Relaxed structures: InP/In0.5Al0.5As on InAs0.875P0.125(001)

Each layer is strained to the substrate's lattice, and an alloy is one quasirandom cell.

Bulk InP, strained in its (001) plane (InP), relaxed in r2SCAN+rVV10:
{"group": "I-4m2", "cell": {"a": 4.286, "c": 5.677}, "sites": [["In", "2a", 0, 0, 0], ["P", "2d", 0, 0.5, 0.75]]}

Bulk In0.5Al0.5As, strained in its (001) plane (In0.5Al0.5As), relaxed in r2SCAN+rVV10:
{"group": "C2", "cell": {"a": 12.122, "b": 12.122, "c": 11.315, "beta": 90.0}, "sites": [["Al", "4c", 0.1212, 0.6249, 0.8702], ["Al", "4c", 0.1214, 0.6251, 0.3798], ["Al", "4c", 0.1249, 0.8713, 0.6212], ["Al", "4c", 0.125, 0.3788, 0.6193], ["As", "2a", 0, 0.2498, 0], ["As", "2a", 0, 0.7367, 0], ["As", "2b", 0, 0.2624, 0.5], ["As", "2b", 0, 0.75, 0.5], ["As", "4c", 0.0064, 0.9939, 0.7397], ["As", "4c", 0.0065, 0.5067, 0.7395], ["As", "4c", 0.2372, 0.7505, 0.7498], ["As", "4c", 0.2435, 0.4934, 0.49], ["As", "4c", 0.2437, 0.5061, 0.9897], ["As", "4c", 0.2499, 0.2501, 0.7294], ["In", "4c", 0.1248, 0.3793, 0.1295], ["In", "4c", 0.1249, 0.8707, 0.1301], ["In", "4c", 0.1293, 0.125, 0.3797], ["In", "4c", 0.1295, 0.125, 0.8703]]}

A superlattice of the two layers (12 Al, 24 As, 36 In and 24 P atoms), relaxed in r2SCAN:
96
Lattice="8.5715 0 0 0 8.5715 0 0 0 34.031" pbc="T T T"
In 4.3 4.308 0.727
In 8.555 4.307 0.685
In 4.301 8.549 0.69
In 8.555 8.549 0.681
P 2.132 4.304 2.11
P 6.438 4.289 2.145
P 2.14 8.552 2.096
P 6.431 8.568 2.132
In 2.139 2.14 3.516
In 6.431 2.14 3.553
In 2.14 6.431 3.552
In 6.432 6.431 3.561
P 0.009 2.142 4.962
P 4.276 2.143 4.957
P 0.003 6.43 4.978
P 4.283 6.429 4.972
In 0.003 0.004 6.39
In 4.283 0.003 6.388
In 0.003 4.282 6.391
In 4.283 4.283 6.389
P 2.142 0.001 7.811
P 6.43 0.002 7.807
P 2.143 4.285 7.817
P 6.429 4.284 7.812
In 2.141 2.14 9.234
In 6.431 2.14 9.233
In 2.141 6.432 9.234
In 6.431 6.432 9.234
P 4.285 2.132 10.649
P 0.001 2.14 10.661
P 0.002 6.432 10.666
P 4.284 6.439 10.654
In 4.282 4.282 12.05
In 0.004 0.003 12.095
In 4.282 0.003 12.092
In 0.004 4.283 12.083
P 2.143 0.01 13.531
P 6.429 0.003 13.516
P 2.16 4.276 13.49
P 6.412 4.283 13.474
In 6.411 2.161 14.92
In 2.161 6.411 14.916
In 6.41 6.411 14.909
In 2.162 2.161 14.958
P 8.553 2.24 16.343
P 8.569 6.331 16.306
P 4.307 2.142 16.418
P 4.288 6.429 16.382
Al 4.302 4.301 17.588
Al 8.553 4.301 17.581
Al 4.303 8.555 17.6
In 8.549 8.556 17.645
As 2.144 4.286 18.839
As 6.425 4.379 18.919
As 2.264 0.003 18.974
As 6.301 8.482 19.053
In 2.187 2.188 20.434
In 6.39 2.186 20.429
In 2.184 6.386 20.427
Al 6.393 6.39 20.393
As 8.456 6.426 21.763
As 0.001 2.141 21.893
As 4.41 6.311 21.886
As 4.29 2.249 22.018
Al 4.322 4.32 23.36
In 8.53 4.323 23.354
In 4.325 8.529 23.363
In 8.529 8.529 23.356
As 2.25 4.403 24.716
As 6.314 4.288 24.837
As 2.14 8.463 24.835
As 6.429 0.001 24.956
In 2.183 2.183 26.185
Al 6.395 2.179 26.198
Al 2.179 6.395 26.174
Al 6.396 6.396 26.187
As 0.001 6.306 27.422
As 8.465 2.259 27.541
As 4.288 6.425 27.55
As 4.401 2.145 27.667
Al 4.319 4.32 28.92
Al 8.537 4.321 28.902
Al 4.321 8.535 28.921
In 8.533 8.531 28.874
As 2.233 0 30.229
As 2.139 4.289 30.15
As 6.43 4.406 30.279
As 6.334 8.456 30.359
In 2.159 2.166 31.719
In 6.414 2.165 31.727
In 2.158 6.409 31.725
Al 6.413 6.412 31.759
As 8.478 6.427 33.139
As 0.003 2.144 33.221
As 4.38 6.409 33.174
As 4.284 2.16 33.257
